Relaxed structures from a DFT study of the (20-23) twin boundary in WC-type MoP

They can include metastable forms and reference structures, such as a clean host or a free molecule. Learned potentials proposed many of the starting structures, and made any amorphous part.

One form of the boundary (MoP), relaxed in r2SCAN:
{"group": "Cmc2_1", "cell": {"a": 3.235, "b": 21.084, "c": 24.065}, "sites": [["Mo", "4a", 0, 0.004, 0.1242], ["Mo", "4a", 0, 0.0283, 0.2758], ["Mo", "4a", 0, 0.0932, 0.725], ["Mo", "4a", 0, 0.0947, 0.0173], ["Mo", "4a", 0, 0.1187, 0.3761], ["Mo", "4a", 0, 0.185, 0.9109], ["Mo", "4a", 0, 0.2093, 0.4806], ["Mo", "4a", 0, 0.2798, 0.808], ["Mo", "4a", 0, 0.3004, 0.5851], ["Mo", "4a", 0, 0.3063, 0.1551], ["Mo", "4a", 0, 0.3868, 0.6954], ["Mo", "4a", 0, 0.398, 0.0514], ["Mo", "4a", 0, 0.4199, 0.3379], ["Mo", "4a", 0, 0.49, 0.9473], ["P", "4a", 0, 0.0205, 0.5245], ["P", "4a", 0, 0.0699, 0.917], ["P", "4a", 0, 0.1113, 0.6265], ["P", "4a", 0, 0.1412, 0.2726], ["P", "4a", 0, 0.16, 0.8106], ["P", "4a", 0, 0.1922, 0.1612], ["P", "4a", 0, 0.212, 0.7269], ["P", "4a", 0, 0.2337, 0.3814], ["P", "4a", 0, 0.2812, 0.0554], ["P", "4a", 0, 0.3253, 0.4867], ["P", "4a", 0, 0.3724, 0.952], ["P", "4a", 0, 0.4157, 0.595], ["P", "4a", 0, 0.4631, 0.8493], ["P", "4a", 0, 0.4898, 0.2049]]}

One form of the boundary (MoP), relaxed in r2SCAN:
{"group": "Cmc2_1", "cell": {"a": 3.235, "b": 21.084, "c": 24.108}, "sites": [["Mo", "4a", 0, 0.0123, 0.3784], ["Mo", "4a", 0, 0.105, 0.4797], ["Mo", "4a", 0, 0.1102, 0.1252], ["Mo", "4a", 0, 0.167, 0.7274], ["Mo", "4a", 0, 0.196, 0.5847], ["Mo", "4a", 0, 0.1965, 0.0139], ["Mo", "4a", 0, 0.2151, 0.236], ["Mo", "4a", 0, 0.2866, 0.9084], ["Mo", "4a", 0, 0.3164, 0.3375], ["Mo", "4a", 0, 0.3796, 0.8055], ["Mo", "4a", 0, 0.4024, 0.1497], ["Mo", "4a", 0, 0.4074, 0.447], ["Mo", "4a", 0, 0.4756, 0.7079], ["Mo", "4a", 0, 0.4983, 0.5535], ["P", "4a", 0, 0.011, 0.6349], ["P", "4a", 0, 0.0374, 0.2821], ["P", "4a", 0, 0.0815, 0.0248], ["P", "4a", 0, 0.1312, 0.3808], ["P", "4a", 0, 0.1714, 0.9149], ["P", "4a", 0, 0.2218, 0.4842], ["P", "4a", 0, 0.2624, 0.8074], ["P", "4a", 0, 0.2838, 0.1581], ["P", "4a", 0, 0.3105, 0.5899], ["P", "4a", 0, 0.364, 0.7013], ["P", "4a", 0, 0.3861, 0.0531], ["P", "4a", 0, 0.4133, 0.2522], ["P", "4a", 0, 0.4354, 0.3481], ["P", "4a", 0, 0.4774, 0.9545]]}

The cleaved cell (28 Mo and 28 P atoms, net moment 1.6 μB), relaxed in r2SCAN:
56
Lattice="3.2352 0 0 -1.6176 10.542 0 0 0 37.0647" pbc="T T F"
P 0.81 8.214 6.982
Mo 0.81 5.73 7.146
P 0.81 1.918 7.803
Mo -0.808 9.858 7.841
Mo 2.427 3.579 8.647
P -0.808 6.01 8.747
Mo 0.81 7.758 9.441
P 0.81 10.205 9.558
Mo 0.81 1.356 10.274
P 0.81 3.796 10.452
Mo -0.808 5.512 11.177
P -0.808 7.963 11.268
Mo 0.81 9.683 11.96
P 2.427 1.59 12.1
Mo 0.81 3.27 12.86
P 0.81 5.713 13.007
Mo -0.808 7.438 13.677
P -0.808 9.894 13.763
Mo 2.427 1.073 14.474
P 2.427 3.509 14.721
Mo 0.81 5.206 15.417
P 0.81 7.638 15.476
Mo -0.808 9.375 16.169
P 0.81 1.234 16.309
Mo 2.427 2.896 17.129
P -0.808 5.513 17.358
Mo 0.81 7.258 17.843
P 0.81 9.76 17.898
P 0.81 2.299 18.989
Mo 0.81 4.684 19.055
Mo 2.427 0.637 19.858
P 0.81 8.665 19.912
Mo -0.808 6.973 20.556
P 2.427 4.503 20.819
Mo 0.81 2.777 21.476
P 0.81 0.355 21.627
Mo 0.81 9.19 22.333
P 0.81 6.759 22.443
Mo 2.427 5.063 23.173
P 2.427 2.577 23.299
Mo 0.81 0.866 24.02
P -0.808 8.975 24.184
Mo 0.81 7.263 24.84
P 0.81 4.81 25.018
Mo 2.427 3.095 25.688
P 2.427 0.624 25.862
Mo -0.808 9.493 26.57
P -0.808 7.024 26.669
Mo 0.81 5.341 27.382
P 0.81 2.895 27.512
Mo 2.427 1.169 28.259
P 0.81 9.251 28.582
Mo -0.808 7.494 28.916
P 2.427 5.13 29.354
Mo 0.81 3.404 29.786
P 0.81 1.091 30.082

The cleaved cell (28 Mo and 28 P atoms, net moment 1.2 μB), relaxed in r2SCAN:
56
Lattice="3.2352 0 0 -1.6176 10.542 0 0 0 37.0647" pbc="T T F"
P 0.81 8.431 6.83
P 0.81 1.932 7.594
Mo -0.808 9.992 7.602
Mo 2.427 3.515 8.484
P -0.808 5.978 8.47
Mo 0.81 7.694 9.142
P 0.81 10.203 9.347
Mo 0.81 1.386 10.039
P 0.81 3.816 10.216
Mo -0.808 5.504 10.92
P -0.808 7.93 10.993
Mo 0.81 9.638 11.705
P 2.427 1.573 11.865
Mo 0.81 3.26 12.619
P 0.81 5.701 12.765
Mo -0.808 7.414 13.421
P -0.808 9.86 13.501
Mo 2.427 1.037 14.23
P 2.427 3.477 14.465
Mo 0.81 5.18 15.171
P 0.81 7.613 15.219
Mo -0.808 9.356 15.912
P 0.81 1.21 16.063
Mo 2.427 2.873 16.879
P -0.808 5.492 17.104
Mo 0.81 7.237 17.587
P 0.81 9.742 17.643
P 0.81 2.284 18.742
Mo 0.81 4.668 18.805
Mo 2.427 0.623 19.604
P 0.81 8.648 19.654
Mo -0.808 6.952 20.293
P 2.427 4.481 20.569
Mo 0.81 2.762 21.229
P 0.81 0.339 21.381
Mo 0.81 9.173 22.075
P 0.81 6.737 22.173
Mo 2.427 5.049 22.925
P 2.427 2.566 23.064
Mo 0.81 0.863 23.77
P -0.808 8.965 23.913
Mo 0.81 7.239 24.568
P 0.81 4.813 24.789
Mo 2.427 3.118 25.458
P 2.427 0.644 25.608
Mo -0.808 9.493 26.296
P -0.808 7.037 26.369
Mo 0.81 5.381 27.212
P 0.81 2.888 27.276
Mo 2.427 1.181 28.005
P 0.81 9.346 28.222
Mo -0.808 7.475 28.691
P 2.427 4.934 29.184
Mo 0.81 3.314 29.54
P 0.81 0.988 29.886
Mo 0.81 6.343 30.235
